Relaxed structures: I4/mmm Gd2BiO2(001) on Fd-3m ZnGa2O4(100)

5 cells of Gd2BiO2(001) on 2 of ZnGa2O4(100), with [120] along [001]; the film is strained by −4.1% and −4.1% in the plane and +3.0% along its normal. The learned potential PET-MAD placed the film on the substrate, for up to three pairs of terminations. DFT then relaxed up to 6 Å on each side of the interface, with the rest of the substrate held and the rest of the film rigid, and the same atoms of each slab alone.

The interface (10 Bi, 36 Ga, 20 Gd, 92 O and 18 Zn atoms), relaxed in r2SCAN+rVV10:
176
Lattice="5.8848 5.8848 0 -5.8848 5.8848 0 0 0 46.08" pbc="T T F"
O 1.332 3.342 6.847
O 1.332 9.227 6.847
O -1.476 5.254 7.235
O 4.409 5.254 7.235
Ga -0.07 4.226 7.319
Ga -0.07 10.111 7.319
Zn 2.412 2.984 8.315
Zn 2.412 8.868 8.315
Ga -1.542 5.882 9.036
Ga 4.343 5.882 9.036
O -0.055 1.241 9.165
O -0.055 7.126 9.165
O 0.041 4.487 9.251
O -3.038 7.221 9.253
O 2.846 7.221 9.253
O 0.041 10.371 9.251
O -3.064 4.586 9.39
O 2.821 4.586 9.39
Ga -4.55 5.909 9.481
Ga 1.335 5.909 9.481
Zn -0.014 2.815 10.317
Zn -0.014 8.7 10.317
O -1.639 5.894 11.196
O 4.246 5.894 11.196
Ga -2.931 4.426 11.349
Ga 2.954 4.426 11.349
Ga -2.916 7.355 11.348
Ga 2.969 7.355 11.348
O -1.614 2.94 11.432
O 1.618 2.926 11.433
O -4.287 5.915 11.359
O 1.597 5.915 11.359
O -1.614 8.825 11.432
O 1.618 8.811 11.433
Zn -0.081 5.884 12.393
Zn 5.804 5.884 12.393
O -2.942 4.279 13.328
O 2.942 4.279 13.328
O -2.942 7.49 13.328
O 2.942 7.49 13.328
Ga -1.471 2.942 13.423
Ga 1.471 2.942 13.423
Ga -1.471 8.827 13.423
Ga 1.471 8.827 13.423
O 0 1.605 13.518
O 0 4.279 13.518
O 0 7.49 13.518
O 0 10.164 13.518
Zn -2.942 5.885 14.463
Zn 2.942 5.885 14.463
O -1.337 2.942 15.408
O 1.337 2.942 15.408
O -1.337 8.827 15.408
O 1.337 8.827 15.408
Ga 0 1.471 15.503
Ga 0 4.414 15.503
Ga 0 7.356 15.503
Ga 0 10.298 15.503
O -4.548 5.885 15.598
O -1.337 5.885 15.598
O 1.337 5.885 15.598
O 4.548 5.885 15.598
Zn -2.942 2.942 16.544
Zn 2.942 2.942 16.544
O 0 1.337 17.489
O 0 4.548 17.489
O 0 7.222 17.489
O 0 10.433 17.489
Ga -4.414 5.885 17.584
Ga -1.471 5.885 17.584
Ga 1.471 5.885 17.584
Ga 4.414 5.885 17.584
O -2.942 4.548 17.679
O 2.942 4.548 17.679
O -2.942 7.222 17.679
O 2.942 7.222 17.679
Zn 0 2.942 18.624
Zn 0 8.827 18.624
O -4.279 5.885 19.57
O -1.605 5.885 19.57
O 1.605 5.885 19.57
O 4.279 5.885 19.57
Ga -2.942 4.414 19.665
Ga 2.942 4.414 19.665
Ga -2.942 7.356 19.665
Ga 2.942 7.356 19.665
O -1.605 2.942 19.759
O 1.605 2.942 19.759
O -1.605 8.827 19.759
O 1.606 8.827 19.759
Zn 0.004 5.826 20.694
Zn -0.003 11.704 20.689
O -2.934 4.25 21.64
O -2.935 7.539 21.637
Ga 1.459 2.967 21.742
O 2.951 4.284 21.668
O 2.949 7.488 21.657
Ga -1.431 8.895 21.746
O 0.015 1.567 21.801
Ga -1.473 2.902 21.756
O -0.013 7.48 21.757
Ga 1.45 8.863 21.752
O 0.02 10.144 21.822
O -0.044 4.239 21.878
Zn -3.003 5.899 22.588
Zn 3.132 5.892 22.788
Ga 0.016 7.255 23.63
Ga 0.067 1.31 23.713
O 1.294 2.846 23.723
O 1.321 5.84 23.733
O 1.314 8.753 23.748
O -1.349 2.827 23.801
O -1.269 8.756 23.779
Ga -0.099 4.336 23.921
O -1.385 5.891 23.878
O -4.399 5.827 24.042
O 4.713 5.821 24.009
Ga 0.041 10.209 24.316
Zn 2.957 3 24.787
Zn 2.864 8.741 24.99
Ga -2.768 5.642 25.262
Ga 2.024 5.33 25.461
O 0.251 4.62 25.787
O 2.113 7.169 26.085
O -2.923 7.353 26.07
O 0.207 9.921 26.163
Gd 0.337 7.981 27.583
Gd 2.582 3.046 27.742
Gd -0.932 4.321 27.673
Gd -4.522 5.429 27.686
Gd 3.685 6.67 27.728
O -0.332 6.119 28.719
O -1.54 2.533 28.833
O -2.72 4.902 28.84
O 5.518 6.064 28.842
O -1.503 8.446 28.825
O 0.801 3.703 28.87
O 3.143 4.902 28.855
O -3.907 7.226 28.933
O 1.99 7.289 28.93
O 0.846 9.609 28.944
Gd -2.084 6.663 30.036
Gd 0.213 1.939 30.099
Gd 1.369 5.499 30.063
Gd 2.619 9.041 30.128
Gd -0.961 10.197 30.089
Bi 2.586 3.138 32.336
Bi -0.945 4.315 32.336
Bi -4.476 5.492 32.336
Bi 3.763 6.668 32.336
Bi 0.232 7.845 32.336
Gd 0.224 1.963 34.603
Gd 1.401 5.494 34.603
Gd -2.13 6.671 34.603
Gd 2.578 9.025 34.603
Gd -0.953 10.202 34.603
O -1.539 2.552 35.73
O 0.815 3.729 35.73
O -2.715 4.906 35.73
O 3.169 4.906 35.73
O -0.362 6.083 35.73
O 5.523 6.083 35.73
O -3.893 7.26 35.73
O 1.992 7.26 35.73
O -1.538 8.437 35.73
O 0.815 9.614 35.73
Gd 2.579 3.14 36.919
Gd -0.952 4.317 36.919
Gd -4.482 5.494 36.919
Gd 3.756 6.671 36.919
Gd 0.226 7.848 36.919
Bi 0.22 1.964 39.385
Bi 1.397 5.495 39.385
Bi -2.134 6.672 39.385
Bi 2.574 9.026 39.385
Bi -0.957 10.203 39.385

The strained slab of I4/mmm Gd2BiO2(001) alone (10 Bi, 20 Gd and 20 O atoms), relaxed in r2SCAN+rVV10:
50
Lattice="5.8848 5.8848 0 -5.8848 5.8848 0 0 0 25.6" pbc="T T F"
Gd 2.652 3.126 6.949
Gd -0.878 4.303 6.949
Gd -4.409 5.48 6.949
Gd 3.829 6.657 6.949
Gd 0.298 7.834 6.949
O -1.467 2.537 8.075
O 0.887 3.714 8.074
O -2.644 4.891 8.074
O 3.241 4.891 8.075
O -0.29 6.068 8.075
O 5.595 6.068 8.074
O -3.821 7.245 8.075
O 2.064 7.245 8.075
O -1.467 8.422 8.074
O 0.887 9.599 8.075
Gd 0.298 1.949 9.351
Gd 1.475 5.48 9.351
Gd -2.055 6.657 9.351
Gd 2.652 9.011 9.351
Gd -0.878 10.188 9.351
Bi 2.652 3.126 11.501
Bi -0.879 4.303 11.501
Bi -4.41 5.479 11.501
Bi 3.829 6.656 11.501
Bi 0.298 7.833 11.501
Gd 0.29 1.951 13.767
Gd 1.467 5.482 13.767
Gd -2.064 6.659 13.767
Gd 2.644 9.013 13.767
Gd -0.887 10.19 13.767
O -1.473 2.54 14.895
O 0.882 3.717 14.895
O -2.649 4.894 14.895
O 3.235 4.894 14.895
O -0.296 6.071 14.895
O 5.59 6.071 14.895
O -3.827 7.247 14.895
O 2.059 7.248 14.895
O -1.472 8.425 14.895
O 0.881 9.601 14.895
Gd 2.646 3.128 16.084
Gd -0.885 4.305 16.084
Gd -4.416 5.482 16.084
Gd 3.823 6.659 16.084
Gd 0.292 7.836 16.084
Bi 0.287 1.952 18.549
Bi 1.463 5.483 18.549
Bi -2.067 6.66 18.549
Bi 2.64 9.014 18.549
Bi -0.89 10.191 18.549

The interface (10 Bi, 36 Ga, 20 Gd, 92 O and 18 Zn atoms), relaxed in r2SCAN+rVV10:
176
Lattice="5.8848 5.8848 0 -5.8848 5.8848 0 0 0 46.08" pbc="T T F"
O 1.43 2.676 6.785
O -1.661 3.878 6.804
O 1.43 8.561 6.785
O -1.661 9.763 6.804
Ga -0.043 3.439 7.147
Ga -0.043 9.323 7.147
Zn -2.963 2.997 7.84
Zn 2.922 2.997 7.84
O -0.057 1.24 8.942
O 0.058 4.543 8.893
O -0.057 7.125 8.942
O 0.058 10.428 8.893
O -2.989 4.616 9.148
O 2.896 4.616 9.148
Ga -1.454 5.833 9.091
Ga 4.431 5.833 9.091
Ga -4.465 5.943 9.145
Ga 1.42 5.943 9.145
O -2.935 7.192 9.066
O 2.95 7.193 9.066
Zn 0.006 2.873 10.071
Zn 0.006 8.758 10.071
O -1.612 5.873 11.05
O 4.273 5.873 11.05
Ga -2.958 4.418 11.121
Ga 2.927 4.418 11.121
O -4.28 5.912 11.078
O 1.605 5.912 11.078
Ga -2.921 7.365 11.103
Ga 2.963 7.365 11.103
O -1.606 2.945 11.197
O 1.61 2.937 11.2
O -1.606 8.83 11.197
O 1.61 8.822 11.2
Zn -0.013 5.886 12.186
Zn 5.872 5.886 12.186
O -2.942 4.279 13.098
O 2.942 4.279 13.098
O -2.942 7.49 13.098
O 2.942 7.49 13.098
Ga -1.471 2.942 13.193
Ga 1.471 2.942 13.193
Ga -1.471 8.827 13.193
Ga 1.471 8.827 13.193
O 0 1.605 13.288
O 0 4.279 13.288
O 0 7.49 13.288
O 0 10.164 13.288
Zn -2.942 5.885 14.233
Zn 2.942 5.885 14.233
O -1.337 2.942 15.179
O 1.337 2.942 15.179
O -1.337 8.827 15.179
O 1.337 8.827 15.179
Ga 0 1.471 15.273
Ga 0 4.414 15.273
Ga 0 7.356 15.273
Ga 0 10.298 15.273
O -4.548 5.885 15.368
O -1.337 5.885 15.368
O 1.337 5.885 15.368
O 4.548 5.885 15.368
Zn -2.942 2.942 16.314
Zn 2.942 2.942 16.314
O 0 1.337 17.259
O 0 4.548 17.259
O 0 7.222 17.259
O 0 10.433 17.259
O -2.942 4.548 17.449
O 2.942 4.548 17.449
Ga -4.414 5.885 17.354
Ga -1.471 5.885 17.354
Ga 1.471 5.885 17.354
Ga 4.414 5.885 17.354
O -2.942 7.222 17.449
O 2.942 7.222 17.449
Zn 0 2.942 18.394
Zn 0 8.827 18.394
O -4.279 5.885 19.34
O -1.605 5.885 19.34
O 1.605 5.885 19.34
O 4.279 5.885 19.34
Ga -2.942 4.414 19.435
Ga 2.942 4.414 19.435
Ga -2.942 7.356 19.435
Ga 2.942 7.356 19.435
O -1.605 2.942 19.53
O 1.605 2.942 19.53
O -1.605 8.827 19.53
O 1.606 8.827 19.53
Zn 0.003 0.039 20.465
Zn 0.003 5.917 20.454
O -2.935 4.28 21.422
O 2.949 4.259 21.42
O -2.934 7.492 21.433
O 2.948 7.506 21.422
Ga 1.471 2.924 21.517
Ga -1.475 2.958 21.505
Ga -1.479 8.819 21.505
Ga 1.483 8.825 21.515
O -0.004 10.147 21.538
O -0.019 1.633 21.634
O 0.012 4.286 21.554
O -0.003 7.514 21.62
Zn 3.051 5.881 22.518
Zn -2.806 5.883 22.578
Ga -0.012 10.37 23.437
O 1.279 2.991 23.53
Ga 0.023 4.509 23.465
O 1.29 8.871 23.548
Ga -0.104 1.485 23.635
O -1.345 3.033 23.552
O -4.498 5.867 23.575
O 1.423 5.927 23.626
Ga -0.016 7.36 23.59
O -1.329 8.869 23.599
O -1.211 5.903 23.709
O 4.623 5.867 23.652
Zn 2.857 3.028 24.716
Zn -2.934 3.202 24.736
Ga -4.444 6.217 25.461
Ga 1.875 6.251 25.505
O 2.506 4.513 26.035
O 3.265 7.527 25.969
O -3.626 4.5 26.056
O -2.992 7.457 26.051
Gd -0.805 1.195 27.561
Gd -2.045 9.316 27.643
Gd 0.632 4.773 27.717
Gd 1.811 8.393 27.663
Gd -2.983 5.911 27.823
O -0.096 2.948 28.682
O 4.533 5.297 28.671
O -0.112 8.861 28.66
O -4.867 6.481 28.803
O 1.174 6.544 28.837
O -1.171 5.341 28.878
O 3.474 7.713 28.929
O 2.24 4.11 28.978
O -3.592 4.154 29.033
O -2.455 7.683 29.033
Gd 0.409 10.607 29.99
Gd 1.588 2.325 30.105
Gd -1.779 3.569 30.117
Gd 2.889 5.925 30.094
Gd -0.597 7.138 30.071
Bi -0.668 1.205 32.333
Bi 0.509 4.736 32.333
Bi -3.022 5.913 32.333
Bi 1.686 8.267 32.333
Bi -1.845 9.444 32.333
Gd 1.678 2.385 34.599
Gd -1.853 3.562 34.599
Gd 2.855 5.915 34.599
Gd -0.676 7.092 34.599
Gd 0.501 10.623 34.599
O -0.086 2.973 35.726
O -3.616 4.15 35.726
O 2.269 4.15 35.726
O -1.262 5.327 35.726
O 4.622 5.327 35.726
O -4.792 6.504 35.726
O 1.091 6.504 35.726
O -2.439 7.681 35.726
O 3.446 7.681 35.726
O -0.084 8.858 35.726
Gd -0.675 1.208 36.916
Gd 0.502 4.739 36.916
Gd -3.028 5.915 36.916
Gd 1.679 8.269 36.916
Gd -1.851 9.446 36.916
Bi 1.674 2.386 39.381
Bi -1.857 3.563 39.381
Bi 2.851 5.917 39.381
Bi -0.68 7.093 39.381
Bi 0.497 10.624 39.381
